Relaxed structures from a DFT study of SiMe3(NEt2) adsorbed on Mo(110), with half a layer of O in threefold hollows (2×1)

They can include metastable forms and reference structures, such as a clean host or a free molecule. Learned potentials proposed many of the starting structures, and made any amorphous part.

A slab (C7H19Mo64NO8Si), relaxed in r2SCAN+rVV10 with the first 32 atoms held:
100
Lattice="10.8912 0 0 -3.6304 10.2683 0 0 0 29" pbc="T T F"
Mo 0.908 1.284 5
Mo 3.63 1.284 5
Mo 6.353 1.284 5
Mo 9.076 1.284 5
Mo 0 3.851 5
Mo 2.723 3.851 5
Mo 5.446 3.851 5
Mo 8.168 3.851 5
Mo -0.908 6.418 5
Mo 1.815 6.418 5
Mo 4.538 6.418 5
Mo 7.261 6.418 5
Mo -1.815 8.985 5
Mo 0.908 8.985 5
Mo 3.63 8.985 5
Mo 6.353 8.985 5
Mo 0 0 7.223
Mo 2.723 0 7.223
Mo 5.446 0 7.223
Mo 8.168 0 7.223
Mo -0.908 2.567 7.223
Mo 1.815 2.567 7.223
Mo 4.538 2.567 7.223
Mo 7.261 2.567 7.223
Mo -1.815 5.134 7.223
Mo 0.908 5.134 7.223
Mo 3.63 5.134 7.223
Mo 6.353 5.134 7.223
Mo -2.723 7.701 7.223
Mo 0 7.701 7.223
Mo 2.723 7.701 7.223
Mo 5.446 7.701 7.223
Mo 3.612 1.297 9.43
Mo 9.057 1.298 9.431
Mo 2.706 3.868 9.435
Mo 8.15 3.863 9.428
Mo 1.801 6.429 9.435
Mo 7.243 6.433 9.427
Mo 0.888 9 9.428
Mo 6.335 9.005 9.426
Mo 0.904 1.292 9.484
Mo 6.346 1.291 9.486
Mo -0.005 3.858 9.486
Mo 5.434 3.863 9.487
Mo -0.912 6.424 9.483
Mo 4.534 6.427 9.484
Mo -1.821 8.993 9.484
Mo 3.624 8.995 9.482
Mo 5.335 0.077 11.635
Mo 10.778 0.079 11.632
Mo 4.421 2.642 11.627
Mo 9.868 2.644 11.635
Mo 8.96 5.214 11.628
Mo 2.611 7.786 11.619
Mo 8.06 7.784 11.626
Mo 1.823 2.534 11.689
Mo 7.278 2.533 11.695
Mo 0.917 5.102 11.696
Mo 6.373 5.105 11.688
Mo 3.512 5.201 11.675
Mo 0.018 7.671 11.697
Mo 5.463 7.672 11.685
Mo -0.89 10.236 11.697
Mo 4.554 10.238 11.701
O 1.304 0.908 12.813
O 6.744 0.911 12.82
O 0.397 3.477 12.818
O 5.85 3.479 12.803
O -0.518 6.047 12.813
O 4.975 6.064 12.818
O -1.418 8.613 12.815
O 4.025 8.607 12.813
H 2.909 4.949 13.917
H 7.06 5.493 14.433
H 4.441 2.409 14.525
H 2.683 2.69 14.535
H 3.166 6.472 14.766
H 0.815 5.833 14.872
H 5.063 7.766 14.883
C 2.929 5.425 14.961
C 3.551 2.46 15.158
H 6.965 3.988 15.347
C 6.961 5.077 15.442
C 1.516 5.296 15.513
H 3.379 1.472 15.59
H 1.18 4.26 15.559
N 3.961 4.859 15.767
C 5.201 7.535 15.94
H 7.849 5.373 16.008
C 3.742 3.5 16.255
Si 5.405 5.712 16.269
H 6.104 8.053 16.275
H 1.47 5.724 16.518
H 4.357 7.959 16.489
H 4.607 3.216 16.859
H 2.877 3.476 16.931
C 5.61 5.452 18.116
H 5.881 4.428 18.377
H 6.41 6.099 18.486
H 4.696 5.707 18.658

A slab (C7H19Mo64NO8Si), relaxed in r2SCAN+rVV10 with the first 32 atoms held:
100
Lattice="10.8912 0 0 -3.6304 10.2683 0 0 0 29" pbc="T T F"
Mo 0.908 1.284 5
Mo 3.63 1.284 5
Mo 6.353 1.284 5
Mo 9.076 1.284 5
Mo 0 3.851 5
Mo 2.723 3.851 5
Mo 5.446 3.851 5
Mo 8.168 3.851 5
Mo -0.908 6.418 5
Mo 1.815 6.418 5
Mo 4.538 6.418 5
Mo 7.261 6.418 5
Mo -1.815 8.985 5
Mo 0.908 8.985 5
Mo 3.63 8.985 5
Mo 6.353 8.985 5
Mo 0 0 7.223
Mo 2.723 0 7.223
Mo 5.446 0 7.223
Mo 8.168 0 7.223
Mo -0.908 2.567 7.223
Mo 1.815 2.567 7.223
Mo 4.538 2.567 7.223
Mo 7.261 2.567 7.223
Mo -1.815 5.134 7.223
Mo 0.908 5.134 7.223
Mo 3.63 5.134 7.223
Mo 6.353 5.134 7.223
Mo -2.723 7.701 7.223
Mo 0 7.701 7.223
Mo 2.723 7.701 7.223
Mo 5.446 7.701 7.223
Mo 3.611 1.302 9.43
Mo 9.057 1.298 9.429
Mo 2.704 3.864 9.432
Mo 8.152 3.863 9.429
Mo 1.797 6.43 9.428
Mo 7.247 6.433 9.434
Mo 0.89 9.002 9.427
Mo 6.335 8.999 9.43
Mo 0.901 1.293 9.486
Mo 6.348 1.29 9.484
Mo -0.011 3.862 9.489
Mo 5.442 3.858 9.484
Mo -0.913 6.428 9.482
Mo 4.532 6.425 9.482
Mo -1.82 8.994 9.483
Mo 3.624 8.991 9.485
Mo 5.336 0.082 11.63
Mo 10.781 0.084 11.627
Mo 4.424 2.642 11.635
Mo 9.872 2.646 11.637
Mo 3.511 5.214 11.634
Mo 8.958 5.192 11.647
Mo 2.608 7.779 11.632
Mo 8.048 7.785 11.642
Mo 1.831 2.533 11.704
Mo 7.274 2.531 11.692
Mo 0.926 5.099 11.693
Mo 6.357 5.099 11.681
Mo 0.017 7.667 11.684
Mo 5.452 7.672 11.687
Mo -0.891 10.236 11.696
Mo 4.556 10.238 11.7
O 1.303 0.904 12.822
O 6.751 0.909 12.818
O 0.398 3.478 12.825
O 5.846 3.476 12.816
O -0.498 6.046 12.804
O 4.942 6.044 12.814
O -1.388 8.617 12.82
O 4.026 8.612 12.816
H 8.142 5.323 13.793
H 7.24 7.423 13.832
H 0.637 7.743 14.62
H 8.738 3.279 14.92
C 8.108 5.316 14.939
C 7.404 7.594 14.936
H 7.796 8.607 15.007
H 7.061 5.051 15.128
H 0.804 6.051 15.094
H -0.828 4.407 15.183
H 5.358 8.236 15.154
C 9.016 4.21 15.421
N 8.391 6.643 15.397
H 5.581 6.528 15.495
C 0.572 7.05 15.465
C 6.038 7.511 15.607
H -1.323 9.615 15.791
H 1.348 7.333 16.184
Si -1.091 7.186 16.31
H 8.912 4.056 16.495
H 6.135 7.737 16.671
C -1.362 8.995 16.69
H -2.306 9.192 17.202
H -0.555 9.328 17.349
H -0.551 5.252 17.815
C -0.981 6.248 17.929
H -1.958 6.145 18.407
H -0.333 6.802 18.614

A slab (C7H19Mo64NO8Si), relaxed in r2SCAN+rVV10 with the first 32 atoms held:
100
Lattice="10.8912 0 0 -3.6304 10.2683 0 0 0 29" pbc="T T F"
Mo 0.908 1.284 5
Mo 3.63 1.284 5
Mo 6.353 1.284 5
Mo 9.076 1.284 5
Mo 0 3.851 5
Mo 2.723 3.851 5
Mo 5.446 3.851 5
Mo 8.168 3.851 5
Mo -0.908 6.418 5
Mo 1.815 6.418 5
Mo 4.538 6.418 5
Mo 7.261 6.418 5
Mo -1.815 8.985 5
Mo 0.908 8.985 5
Mo 3.63 8.985 5
Mo 6.353 8.985 5
Mo 0 0 7.223
Mo 2.723 0 7.223
Mo 5.446 0 7.223
Mo 8.168 0 7.223
Mo -0.908 2.567 7.223
Mo 1.815 2.567 7.223
Mo 4.538 2.567 7.223
Mo 7.261 2.567 7.223
Mo -1.815 5.134 7.223
Mo 0.908 5.134 7.223
Mo 3.63 5.134 7.223
Mo 6.353 5.134 7.223
Mo -2.723 7.701 7.223
Mo 0 7.701 7.223
Mo 2.723 7.701 7.223
Mo 5.446 7.701 7.223
Mo 3.612 1.304 9.426
Mo 9.056 1.298 9.429
Mo 2.701 3.866 9.43
Mo 8.15 3.862 9.428
Mo 1.796 6.433 9.429
Mo 7.245 6.433 9.433
Mo 0.89 9 9.428
Mo 6.34 8.996 9.436
Mo 0.901 1.293 9.483
Mo 6.349 1.29 9.486
Mo -0.007 3.858 9.486
Mo 5.443 3.858 9.482
Mo -0.919 6.431 9.488
Mo 4.533 6.424 9.482
Mo -1.818 8.995 9.484
Mo 3.628 8.991 9.485
Mo 5.34 0.077 11.628
Mo 10.782 0.085 11.621
Mo 4.423 2.646 11.627
Mo 9.874 2.643 11.635
Mo 3.511 5.21 11.625
Mo 8.963 5.21 11.624
Mo 2.606 7.785 11.631
Mo 1.831 2.539 11.701
Mo 7.281 2.532 11.699
Mo 0.921 5.103 11.7
Mo 6.367 5.095 11.688
Mo 0.017 7.673 11.692
Mo 5.456 7.672 11.691
Mo 8.047 7.758 11.675
Mo -0.889 10.24 11.688
Mo 4.557 10.235 11.702
O 1.308 0.911 12.813
O 6.748 0.908 12.816
O 0.39 3.48 12.821
O 5.839 3.473 12.809
O -0.514 6.048 12.818
O 4.935 6.037 12.8
O -1.379 8.637 12.821
O 4.033 8.606 12.821
H 7.185 7.457 13.728
H 8.449 3.51 14.395
H -2.215 7.307 14.687
H 5.043 4.537 14.841
C 7.601 7.42 14.813
H -3.097 9.561 14.825
H -0.624 5.747 15.14
H 5.162 7.017 15.079
H 7.034 3.019 15.324
C 8.042 3.425 15.412
C 7.286 8.787 15.405
H 6.216 9.002 15.4
N 7.066 6.284 15.484
C 4.919 5.03 15.805
C 5.639 6.368 15.818
H 8.663 2.699 15.945
H 3.853 5.193 15.977
Si 8.121 5.096 16.247
C -1.006 5.697 16.162
H 7.644 8.837 16.437
H 5.276 4.354 16.583
H -0.876 6.676 16.628
H -0.38 4.986 16.709
H 5.504 6.853 16.797
C 7.654 4.95 18.056
H 6.642 4.585 18.23
H 8.34 4.259 18.551
H 7.749 5.919 18.552

A slab (C7H19Mo64NO8Si), relaxed in r2SCAN+rVV10 with the first 32 atoms held:
100
Lattice="10.8912 0 0 -3.6304 10.2683 0 0 0 29" pbc="T T F"
Mo 0.908 1.284 5
Mo 3.63 1.284 5
Mo 6.353 1.284 5
Mo 9.076 1.284 5
Mo 0 3.851 5
Mo 2.723 3.851 5
Mo 5.446 3.851 5
Mo 8.168 3.851 5
Mo -0.908 6.418 5
Mo 1.815 6.418 5
Mo 4.538 6.418 5
Mo 7.261 6.418 5
Mo -1.815 8.985 5
Mo 0.908 8.985 5
Mo 3.63 8.985 5
Mo 6.353 8.985 5
Mo 0 0 7.223
Mo 2.723 0 7.223
Mo 5.446 0 7.223
Mo 8.168 0 7.223
Mo -0.908 2.567 7.223
Mo 1.815 2.567 7.223
Mo 4.538 2.567 7.223
Mo 7.261 2.567 7.223
Mo -1.815 5.134 7.223
Mo 0.908 5.134 7.223
Mo 3.63 5.134 7.223
Mo 6.353 5.134 7.223
Mo -2.723 7.701 7.223
Mo 0 7.701 7.223
Mo 2.723 7.701 7.223
Mo 5.446 7.701 7.223
Mo 3.612 1.3 9.43
Mo 9.057 1.3 9.427
Mo 2.703 3.865 9.429
Mo 8.15 3.865 9.429
Mo 1.795 6.434 9.431
Mo 7.244 6.432 9.431
Mo 0.889 8.999 9.431
Mo 6.338 8.997 9.433
Mo 0.901 1.292 9.483
Mo 6.348 1.292 9.485
Mo -0.005 3.86 9.486
Mo 5.441 3.858 9.483
Mo -0.916 6.429 9.488
Mo 4.533 6.425 9.481
Mo -1.821 8.992 9.489
Mo 3.628 8.991 9.484
Mo 5.338 0.08 11.631
Mo 10.783 0.09 11.62
Mo 4.429 2.648 11.633
Mo 9.875 2.648 11.633
Mo 3.514 5.211 11.622
Mo 8.965 5.215 11.631
Mo 2.605 7.782 11.633
Mo 1.834 2.54 11.699
Mo 7.281 2.537 11.7
Mo 0.923 5.105 11.7
Mo 6.369 5.099 11.688
Mo 0.016 7.671 11.7
Mo 5.466 7.673 11.695
Mo 8.055 7.769 11.655
Mo -0.887 10.238 11.697
Mo 4.557 10.245 11.688
O 1.313 0.915 12.812
O 6.752 0.911 12.816
O 0.395 3.479 12.817
O 5.845 3.479 12.818
O -0.509 6.048 12.822
O 4.931 6.037 12.805
O -1.41 8.626 12.821
O 4.039 8.62 12.8
H 6.887 7.658 13.957
H 2.896 6.769 14.408
H 6.911 9.91 14.541
H 5.137 10.044 14.6
H 6.749 6.114 14.782
H -1.836 6.871 14.892
H 4.983 4.642 14.968
C 6.923 7.171 14.992
C 6.05 10.072 15.197
C 2.897 7.168 15.427
H 2.77 8.251 15.359
C -2.561 7.37 15.538
H 9.787 0.805 15.62
H -2.278 8.422 15.584
N 5.866 7.653 15.827
H 2.029 6.754 15.949
C 4.851 4.891 16.022
Si 4.483 6.696 16.309
C 5.992 9.026 16.305
H 4.008 4.3 16.393
H 8.4 6.944 16.541
H 5.742 4.564 16.564
H 6.881 9.123 16.942
H 5.134 9.24 16.946
C 4.201 6.981 18.141
H 3.82 7.979 18.365
H 3.458 6.267 18.506
H 5.118 6.833 18.716

The free adsorbate (C7H19NSi), relaxed in r2SCAN+rVV10:
28
C7H19NSi
Si 1.026 0.663 0.398
C 1.293 0.556 2.249
H 1.332 -0.477 2.602
H 0.488 1.058 2.79
H 2.236 1.03 2.534
C 2.508 -0.132 -0.434
H 2.582 -1.195 -0.188
H 2.442 -0.051 -1.522
H 3.443 0.339 -0.119
C 0.931 2.46 -0.103
H 0.862 2.59 -1.185
H 1.839 2.971 0.228
H 0.082 2.972 0.356
C -0.517 -2.454 -0.99
C -0.562 -1.56 0.246
N -0.444 -0.135 -0.037
C -1.476 0.429 -0.89
C -2.883 0.307 -0.312
H -0.538 -3.507 -0.699
H -1.372 -2.279 -1.645
H 0.393 -2.272 -1.565
H -1.483 -1.765 0.808
H 0.257 -1.84 0.914
H -1.249 1.485 -1.04
H -1.462 -0.028 -1.89
H -3.199 -0.734 -0.228
H -2.931 0.756 0.682
H -3.601 0.815 -0.958

A slab (C7H19Mo64NO8Si), relaxed in rev-vdW-DF2 with the first 32 atoms held:
100
Lattice="10.9054 0 0 -3.6351 10.2817 0 0 0 29.0377" pbc="T T F"
Mo 0.909 1.286 5.007
Mo 3.635 1.286 5.007
Mo 6.361 1.286 5.007
Mo 9.088 1.286 5.007
Mo 0 3.856 5.007
Mo 2.727 3.856 5.007
Mo 5.453 3.856 5.007
Mo 8.179 3.856 5.007
Mo -0.909 6.426 5.007
Mo 1.817 6.426 5.007
Mo 4.544 6.426 5.007
Mo 7.27 6.426 5.007
Mo -1.817 8.997 5.007
Mo 0.909 8.997 5.007
Mo 3.635 8.997 5.007
Mo 6.361 8.997 5.007
Mo 0 0 7.232
Mo 2.727 0 7.232
Mo 5.453 0 7.232
Mo 8.179 0 7.232
Mo -0.909 2.57 7.232
Mo 1.817 2.57 7.232
Mo 4.544 2.57 7.232
Mo 7.27 2.57 7.232
Mo -1.817 5.141 7.232
Mo 0.909 5.141 7.232
Mo 3.635 5.141 7.232
Mo 6.361 5.141 7.232
Mo -2.727 7.711 7.232
Mo 0 7.711 7.232
Mo 2.727 7.711 7.232
Mo 5.453 7.711 7.232
Mo 3.615 1.299 9.441
Mo 9.067 1.301 9.442
Mo 2.708 3.874 9.446
Mo 8.159 3.869 9.439
Mo 1.802 6.438 9.447
Mo 7.251 6.443 9.438
Mo 0.888 9.012 9.439
Mo 6.341 9.017 9.438
Mo 0.903 1.294 9.496
Mo 6.353 1.293 9.498
Mo -0.007 3.863 9.498
Mo 5.441 3.868 9.498
Mo -0.915 6.433 9.495
Mo 4.538 6.435 9.497
Mo -1.825 9.005 9.496
Mo 3.628 9.007 9.494
Mo 5.338 0.085 11.65
Mo 10.79 0.087 11.648
Mo 4.425 2.656 11.642
Mo 9.878 2.655 11.649
Mo 8.968 5.229 11.644
Mo 2.612 7.802 11.636
Mo 8.068 7.801 11.642
Mo 1.818 2.545 11.7
Mo 7.279 2.544 11.705
Mo 0.91 5.116 11.705
Mo 6.372 5.119 11.697
Mo 3.514 5.214 11.691
Mo 0.01 7.688 11.707
Mo 5.462 7.689 11.695
Mo -0.899 10.257 11.708
Mo 4.552 10.259 11.71
O 1.31 0.915 12.838
O 6.757 0.917 12.844
O 0.399 3.485 12.841
O 5.862 3.489 12.83
O -0.513 6.059 12.837
O 4.981 6.076 12.843
O -1.416 8.628 12.839
O 4.035 8.623 12.837
H 2.929 4.962 14.012
H 7.018 5.476 14.541
H 2.806 2.651 14.609
H 4.583 2.444 14.683
H 0.777 5.796 14.938
H 3.12 6.492 14.886
H 5.017 7.803 14.958
C 2.908 5.428 15.068
C 3.66 2.461 15.281
H 6.976 4.021 15.559
H 1.163 4.209 15.614
C 6.946 5.122 15.582
C 1.481 5.26 15.59
H 3.508 1.462 15.717
N 3.939 4.886 15.9
C 5.155 7.593 16.028
H 7.842 5.476 16.119
C 3.752 3.515 16.383
Si 5.38 5.772 16.399
H 6.058 8.133 16.358
H 1.404 5.675 16.607
H 4.298 8.02 16.572
H 4.602 3.267 17.038
H 2.85 3.458 17.021
C 5.573 5.554 18.261
H 5.823 4.522 18.551
H 6.391 6.198 18.622
H 4.655 5.844 18.794

A slab (C7H19Mo64NO8Si), relaxed in vdW-DF2 with the first 32 atoms held:
100
Lattice="11.1831 0 0 -3.7277 10.5435 0 0 0 29.7772" pbc="T T F"
Mo 0.932 1.318 5.134
Mo 3.727 1.318 5.134
Mo 6.523 1.318 5.134
Mo 9.319 1.318 5.134
Mo 0 3.954 5.134
Mo 2.796 3.954 5.134
Mo 5.592 3.954 5.134
Mo 8.387 3.954 5.134
Mo -0.932 6.59 5.134
Mo 1.864 6.59 5.134
Mo 4.66 6.59 5.134
Mo 7.456 6.59 5.134
Mo -1.864 9.226 5.134
Mo 0.932 9.226 5.134
Mo 3.727 9.226 5.134
Mo 6.523 9.226 5.134
Mo 0 0 7.417
Mo 2.796 0 7.417
Mo 5.592 0 7.417
Mo 8.387 0 7.417
Mo -0.932 2.636 7.417
Mo 1.864 2.636 7.417
Mo 4.66 2.636 7.417
Mo 7.456 2.636 7.417
Mo -1.864 5.272 7.417
Mo 0.932 5.272 7.417
Mo 3.727 5.272 7.417
Mo 6.523 5.272 7.417
Mo -2.796 7.907 7.417
Mo 0 7.907 7.417
Mo 2.796 7.907 7.417
Mo 5.592 7.907 7.417
Mo 0.93 1.326 9.74
Mo 3.707 1.333 9.682
Mo 6.52 1.326 9.741
Mo 9.298 1.335 9.684
Mo -0.003 3.962 9.741
Mo 2.776 3.972 9.683
Mo 5.585 3.964 9.74
Mo 8.367 3.969 9.683
Mo -0.935 6.597 9.739
Mo 1.845 6.605 9.684
Mo 4.657 6.598 9.74
Mo 7.436 6.607 9.681
Mo -1.868 9.234 9.741
Mo 0.91 9.243 9.681
Mo 3.724 9.235 9.738
Mo 6.503 9.245 9.681
Mo 5.46 0.085 11.948
Mo 11.05 0.087 11.948
Mo 4.526 2.722 11.938
Mo 10.117 2.721 11.949
Mo 9.185 5.359 11.945
Mo 2.663 7.999 11.936
Mo 8.257 7.995 11.944
Mo 1.889 2.596 12.005
Mo 7.487 2.596 12.013
Mo 0.958 5.233 12.008
Mo 6.555 5.235 12.005
Mo 3.591 5.351 11.965
Mo 0.03 7.87 12.012
Mo 5.622 7.87 12.005
Mo -0.9 10.505 12.013
Mo 4.69 10.506 12.016
O 1.343 0.928 13.136
O 6.928 0.927 13.14
O 0.41 3.561 13.137
O 6.004 3.563 13.129
O -0.523 6.2 13.136
O 5.086 6.208 13.138
O -1.455 8.835 13.137
O 4.136 8.831 13.134
H 2.915 5.135 14.629
H 3.022 2.785 15.135
H 6.825 5.444 15.118
H 4.791 2.804 15.298
H 0.672 5.892 15.428
H 4.963 7.984 15.394
H 2.985 6.679 15.458
C 2.817 5.616 15.636
C 3.851 2.686 15.842
C 1.365 5.407 16.119
H 1.093 4.351 16.163
C 6.859 5.338 16.205
H 3.807 1.672 16.252
H 6.976 4.272 16.427
C 5.079 7.863 16.472
N 3.851 5.134 16.55
H 7.754 5.853 16.571
H 5.968 8.426 16.776
C 3.744 3.72 16.984
Si 5.293 6.061 16.994
H 4.216 8.33 16.957
H 1.232 5.843 17.113
H 2.802 3.565 17.523
H 4.542 3.529 17.705
C 5.5 5.987 18.879
H 5.661 4.97 19.246
H 6.368 6.581 19.183
H 4.621 6.391 19.387
